Relaxed structures: P63/mmc TaS2(0001) on I4/mcm Ta2Ni(110)

9 cells of TaS2(0001) on 4 of Ta2Ni(110), with [2-1-10] along [001]; the film is strained by +1.1% and −3.0% in the plane and +0.9% along its normal. The learned potential PET-MAD placed the film on the substrate, for up to three pairs of terminations. DFT then relaxed up to 6 Å on each side of the interface, with the rest of the substrate held and the rest of the film rigid, and the same atoms of each slab alone.

The interface (24 Ni, 36 S and 66 Ta atoms), relaxed in r2SCAN+rVV10:
126
Lattice="9.6627 0 0 4.8313 8.721 0 0 0 35.84" pbc="T T F"
Ta 2.413 2.184 6.677
Ta 7.244 2.184 6.677
Ta 4.829 6.545 6.677
Ta 9.66 6.545 6.677
Ni 1.205 0.002 7.134
Ni 3.621 0.003 7.133
Ni 6.036 0.002 7.134
Ni 8.452 0.003 7.133
Ni 3.621 4.362 7.134
Ni 6.037 4.363 7.133
Ni 8.452 4.362 7.134
Ni 10.868 4.363 7.133
Ta 4.829 2.182 8.011
Ta 9.661 2.182 8.011
Ta 7.245 6.543 8.011
Ta 12.076 6.543 8.011
Ta 2.414 0.795 9.342
Ta 7.245 0.795 9.342
Ta 2.411 3.567 9.344
Ta 7.242 3.567 9.344
Ta 4.829 5.156 9.342
Ta 9.661 5.156 9.342
Ta 4.827 7.928 9.344
Ta 9.658 7.928 9.344
Ta 4.832 2.181 10.72
Ta 9.663 2.181 10.72
Ta 7.247 6.542 10.72
Ta 12.079 6.542 10.72
Ni 1.208 0 11.491
Ni 3.623 0 11.491
Ni 6.039 0 11.491
Ni 8.455 0 11.491
Ni 3.624 4.36 11.491
Ni 6.039 4.36 11.491
Ni 8.455 4.36 11.491
Ni 10.871 4.36 11.491
Ta 2.416 2.18 12.285
Ta 7.247 2.18 12.285
Ta 4.831 6.541 12.285
Ta 9.663 6.541 12.285
Ta 9.679 0.802 13.649
Ta 12.083 7.911 13.633
Ta 4.8 0.797 13.652
Ta 4.844 3.569 13.665
Ta 9.655 3.575 13.666
Ta 7.24 5.165 13.671
Ta 12.073 5.163 13.663
Ta 7.248 7.928 13.711
Ta 2.412 2.145 15.05
Ta 7.242 2.219 15.011
Ta 4.869 6.538 15.122
Ta 9.613 6.539 15.117
Ni 10.846 8.69 15.726
Ni 13.306 8.689 15.729
Ni 3.644 4.385 15.796
Ni 10.845 4.39 15.808
Ni 6.058 4.396 15.874
Ni 8.432 4.393 15.87
Ni 6.032 8.687 15.906
Ni 8.451 8.681 15.915
Ta 4.841 2.182 16.629
Ta 9.639 2.19 16.634
Ta 12.072 6.56 16.704
Ta 7.238 6.563 17.072
Ta 7.253 0.847 17.654
Ta 2.419 3.538 17.769
Ta 2.405 0.827 17.965
Ta 7.245 3.471 18.007
Ta 4.851 5.171 17.979
Ta 9.605 5.187 17.995
Ta 4.66 8.011 18.073
Ta 9.834 8.008 18.064
S 5.575 3.608 19.93
S 8.945 3.601 19.924
S 7.263 6.487 19.88
S 0.848 0.7 19.965
S 4.003 0.705 19.951
S 7.262 0.656 20.026
S 4.012 6.439 19.986
S 10.527 6.437 19.972
S 2.435 3.589 20.149
Ta 7.264 2.648 21.522
Ta 8.862 5.507 21.547
Ta 4.07 2.58 21.628
Ta 10.453 2.576 21.626
Ta 5.674 5.503 21.559
Ta 7.268 8.377 21.564
Ta 10.444 8.382 21.552
Ta 13.74 8.385 21.563
Ta 12.1 5.538 21.662
S 0.825 0.647 23.135
S 4.043 0.647 23.131
S 7.26 0.685 23.061
S 5.681 3.585 23.125
S 8.849 3.591 23.122
S 7.268 6.479 23.098
S 10.453 6.502 23.147
S 2.432 3.567 23.17
S 4.077 6.5 23.152
S 2.438 1.696 26.102
S 5.659 1.696 26.102
S 8.88 1.696 26.102
S 4.048 4.603 26.102
S 7.269 4.603 26.102
S 10.49 4.603 26.102
S 5.659 7.51 26.102
S 8.88 7.51 26.102
S 12.101 7.51 26.102
Ta 4.047 2.678 27.659
Ta 7.268 2.678 27.659
Ta 10.489 2.678 27.659
Ta 5.658 5.585 27.659
Ta 8.878 5.585 27.659
Ta 12.099 5.585 27.659
Ta 7.268 8.492 27.659
Ta 10.489 8.492 27.659
Ta 13.71 8.492 27.659
S 2.435 1.691 29.229
S 5.655 1.691 29.229
S 8.876 1.691 29.229
S 4.045 4.598 29.229
S 7.266 4.598 29.229
S 10.487 4.598 29.229
S 5.655 7.505 29.229
S 8.876 7.505 29.229
S 12.097 7.505 29.229

The strained slab of P63/mmc TaS2(0001) alone (36 S and 18 Ta atoms), relaxed in r2SCAN+rVV10:
54
Lattice="9.6627 0 0 4.8313 8.721 0 0 0 22.4" pbc="T T F"
S 0.799 0.693 6.575
S 4.019 0.692 6.577
S 7.24 0.693 6.576
S 2.408 3.599 6.576
S 5.629 3.6 6.575
S 8.851 3.599 6.575
S 4.02 6.506 6.576
S 7.24 6.506 6.574
S 10.46 6.506 6.576
Ta 4.011 2.61 8.142
Ta 7.231 2.611 8.142
Ta 10.45 2.607 8.142
Ta 5.623 5.516 8.142
Ta 8.839 5.516 8.142
Ta 12.063 5.517 8.142
Ta 7.229 8.421 8.142
Ta 10.453 8.423 8.142
Ta 13.674 8.423 8.142
S 0.798 0.694 9.7
S 4.018 0.693 9.699
S 7.239 0.694 9.699
S 2.407 3.601 9.699
S 5.629 3.601 9.7
S 8.85 3.601 9.7
S 4.019 6.507 9.7
S 7.239 6.508 9.701
S 10.459 6.507 9.699
S 2.406 1.713 12.694
S 5.627 1.713 12.694
S 8.848 1.713 12.694
S 4.017 4.62 12.694
S 7.238 4.62 12.694
S 10.459 4.62 12.694
S 5.627 7.527 12.694
S 8.848 7.527 12.694
S 12.069 7.527 12.694
Ta 4.016 2.694 14.25
Ta 7.237 2.694 14.25
Ta 10.457 2.694 14.25
Ta 5.626 5.601 14.25
Ta 8.847 5.601 14.25
Ta 12.068 5.601 14.25
Ta 7.237 8.508 14.25
Ta 10.457 8.508 14.25
Ta 13.678 8.508 14.25
S 2.403 1.708 15.821
S 5.624 1.708 15.821
S 8.845 1.708 15.821
S 4.014 4.615 15.821
S 7.234 4.615 15.821
S 10.455 4.615 15.821
S 5.624 7.522 15.821
S 8.845 7.522 15.821
S 12.066 7.522 15.821

The interface (24 Ni, 36 S and 66 Ta atoms), relaxed in r2SCAN+rVV10:
126
Lattice="9.6627 0 0 4.8313 8.721 0 0 0 35.84" pbc="T T F"
Ta 2.418 0.849 6.765
Ta 7.249 0.849 6.765
Ta 2.416 3.518 6.766
Ta 7.247 3.518 6.766
Ta 4.833 5.21 6.765
Ta 9.665 5.21 6.765
Ta 4.832 7.878 6.766
Ta 9.663 7.878 6.766
Ta 4.832 2.183 7.78
Ta 9.663 2.183 7.78
Ta 7.247 6.543 7.78
Ta 12.079 6.543 7.78
Ni 1.209 0.001 8.808
Ni 6.04 0.001 8.808
Ni 3.625 4.361 8.808
Ni 6.04 4.36 8.808
Ni 8.456 4.361 8.808
Ni 10.871 4.36 8.808
Ni 8.455 8.72 8.808
Ni 13.287 8.72 8.808
Ta 2.414 2.181 9.527
Ta 7.245 2.181 9.527
Ta 4.829 6.541 9.527
Ta 9.661 6.541 9.527
Ta 4.832 0.805 10.959
Ta 9.663 0.805 10.959
Ta 4.83 3.561 10.961
Ta 9.662 3.561 10.961
Ta 7.248 5.166 10.959
Ta 12.079 5.166 10.959
Ta 7.246 7.921 10.961
Ta 12.078 7.921 10.961
Ta 2.416 2.18 12.308
Ta 7.247 2.18 12.308
Ta 4.831 6.541 12.308
Ta 9.663 6.541 12.308
Ni 1.208 0 13.102
Ni 3.624 0 13.102
Ni 6.039 0 13.102
Ni 8.455 0 13.102
Ni 3.624 4.36 13.102
Ni 6.039 4.36 13.102
Ni 8.455 4.36 13.102
Ni 10.871 4.36 13.102
Ta 4.829 2.181 13.851
Ta 9.66 2.188 13.903
Ta 7.242 6.542 13.885
Ta 12.082 6.541 13.882
Ta 2.402 0.783 15.306
Ta 7.258 0.792 15.305
Ta 2.413 3.544 15.293
Ta 7.25 3.557 15.302
Ta 9.659 5.147 15.316
Ta 4.828 5.17 15.277
Ta 4.84 7.937 15.326
Ta 9.671 7.912 15.285
Ta 4.827 2.118 16.496
Ta 9.653 2.187 16.631
Ta 7.198 6.519 16.601
Ta 12.106 6.532 16.592
Ni 3.644 4.376 17.416
Ni 8.457 0.043 17.5
Ni 1.178 0.07 17.533
Ni 8.436 4.317 17.541
Ni 10.892 4.331 17.505
Ni 5.981 4.353 17.46
Ni 8.441 8.686 17.539
Ni 10.891 8.691 17.533
Ta 9.653 6.55 17.918
Ta 2.556 2.193 18.066
Ta 7.092 2.219 18.102
Ta 4.852 6.579 18.188
S 9.838 0.435 19.738
S 5.016 3.411 19.655
S 3.365 0.39 19.812
S 6.578 0.384 19.816
S 8.285 3.457 19.874
S 11.342 3.491 19.924
S 6.653 6.306 19.91
S 12.929 6.261 19.982
S 9.849 6.241 20.226
Ta 3.375 2.392 21.369
Ta 6.602 2.389 21.374
Ta 4.996 5.3 21.434
Ta 9.809 2.33 21.458
Ta 6.582 8.217 21.465
Ta 13.061 8.224 21.461
Ta 9.809 8.278 21.547
Ta 8.142 5.284 21.619
Ta 11.485 5.269 21.684
S 4.986 3.349 22.916
S 3.343 0.527 23.004
S 6.624 0.516 23.004
S 9.816 0.459 23.017
S 8.19 3.309 23.025
S 11.437 3.279 23.045
S 6.543 6.311 23.071
S 13.1 6.324 23.09
S 9.8 6.306 23.156
S 1.763 1.493 26.005
S 4.984 1.493 26.005
S 8.204 1.493 26.005
S 3.373 4.4 26.005
S 6.594 4.4 26.005
S 9.815 4.4 26.005
S 4.984 7.307 26.005
S 8.204 7.307 26.005
S 11.425 7.307 26.005
Ta 3.372 2.474 27.561
Ta 6.593 2.474 27.561
Ta 9.814 2.474 27.561
Ta 4.982 5.381 27.561
Ta 8.203 5.381 27.561
Ta 11.424 5.381 27.561
Ta 6.593 8.288 27.561
Ta 9.813 8.288 27.561
Ta 13.034 8.288 27.561
S 1.759 1.487 29.132
S 4.98 1.487 29.132
S 8.201 1.487 29.132
S 3.37 4.394 29.132
S 6.591 4.394 29.132
S 9.812 4.394 29.132
S 4.98 7.301 29.132
S 8.201 7.301 29.132
S 11.422 7.301 29.132

The interface (24 Ni, 36 S and 66 Ta atoms), relaxed in r2SCAN+rVV10:
126
Lattice="9.6627 0 0 4.8313 8.721 0 0 0 36" pbc="T T F"
Ta 4.834 2.179 6.545
Ta 9.666 2.179 6.545
Ta 7.25 6.54 6.545
Ta 12.081 6.54 6.545
Ta 2.42 0.768 7.677
Ta 7.251 0.768 7.677
Ta 2.418 3.586 7.678
Ta 7.249 3.586 7.678
Ta 4.835 5.128 7.677
Ta 9.666 5.128 7.677
Ta 4.834 7.947 7.678
Ta 9.665 7.947 7.678
Ta 4.83 2.18 9.091
Ta 9.661 2.18 9.091
Ta 7.246 6.54 9.091
Ta 12.077 6.54 9.091
Ni 1.211 0 9.837
Ni 6.042 0 9.837
Ni 3.627 4.361 9.837
Ni 6.041 4.358 9.836
Ni 8.458 4.361 9.837
Ni 10.873 4.358 9.836
Ni 8.457 8.719 9.836
Ni 13.288 8.719 9.836
Ta 2.416 2.181 10.672
Ta 7.248 2.181 10.672
Ta 4.832 6.541 10.672
Ta 9.663 6.541 10.672
Ta 4.831 0.794 12.022
Ta 9.663 0.794 12.022
Ta 4.831 3.567 12.022
Ta 9.663 3.567 12.022
Ta 7.247 5.154 12.022
Ta 12.078 5.154 12.022
Ta 7.247 7.927 12.022
Ta 12.078 7.927 12.022
Ta 2.416 2.18 13.408
Ta 7.247 2.18 13.408
Ta 4.831 6.541 13.408
Ta 9.663 6.541 13.408
Ni 3.62 4.37 14.206
Ni 6.024 4.365 14.194
Ni 8.455 4.362 14.166
Ni 10.883 4.365 14.2
Ni 6.026 8.713 14.213
Ni 8.451 8.711 14.203
Ni 10.873 8.715 14.229
Ni 13.279 8.715 14.232
Ta 4.815 2.159 14.979
Ta 9.662 2.167 14.976
Ta 7.233 6.55 14.968
Ta 12.095 6.566 15.062
Ta 7.244 3.56 16.278
Ta 9.662 5.145 16.289
Ta 2.392 0.768 16.364
Ta 2.433 3.561 16.363
Ta 4.807 5.147 16.379
Ta 9.653 7.923 16.394
Ta 7.235 0.778 16.462
Ta 4.809 7.961 16.47
Ta 4.755 2.147 17.68
Ta 9.666 2.179 17.688
Ta 7.19 6.556 17.679
Ta 12.185 6.6 17.846
Ni 8.464 4.374 18.346
Ni 6.035 4.295 18.394
Ni 10.885 4.365 18.419
Ni 3.566 0.003 18.516
Ni 1.221 0.031 18.605
Ni 5.95 0.005 18.652
Ni 3.624 4.236 18.695
Ni 8.425 0.176 18.825
S 10.086 1.464 20.145
S 6.889 7.174 20.137
S 6.926 1.436 20.199
S 3.749 1.493 20.172
S 13.335 7.141 20.219
S 10.209 7.194 20.231
S 5.335 4.397 20.395
S 8.512 4.37 20.431
S 11.74 4.432 20.382
Ta 2.085 0.457 21.734
Ta 5.332 0.423 21.801
Ta 8.517 0.406 21.817
Ta 6.919 3.305 21.918
Ta 10.155 3.34 21.894
Ta 3.688 3.368 21.877
Ta 5.288 6.321 21.879
Ta 8.558 6.34 21.856
Ta 11.749 6.307 21.943
S 3.683 1.413 23.323
S 10.148 1.391 23.338
S 6.926 1.382 23.395
S 5.305 4.355 23.429
S 8.529 4.375 23.421
S 6.926 7.314 23.354
S 10.123 7.288 23.439
S 13.374 7.281 23.445
S 11.749 4.332 23.451
S 2.089 2.481 26.365
S 5.31 2.481 26.365
S 8.53 2.481 26.365
S 3.699 5.388 26.365
S 6.92 5.388 26.365
S 10.141 5.388 26.365
S 5.31 8.295 26.365
S 8.53 8.295 26.365
S 11.751 8.295 26.365
Ta 2.087 0.555 27.921
Ta 5.308 0.555 27.921
Ta 8.529 0.555 27.921
Ta 3.698 3.462 27.921
Ta 6.919 3.462 27.921
Ta 10.14 3.462 27.921
Ta 5.308 6.369 27.921
Ta 8.529 6.369 27.921
Ta 11.75 6.369 27.921
S 2.086 2.476 29.492
S 5.306 2.476 29.492
S 8.527 2.476 29.492
S 3.696 5.383 29.492
S 6.917 5.383 29.492
S 10.138 5.383 29.492
S 5.306 8.29 29.492
S 8.527 8.29 29.492
S 11.748 8.29 29.492
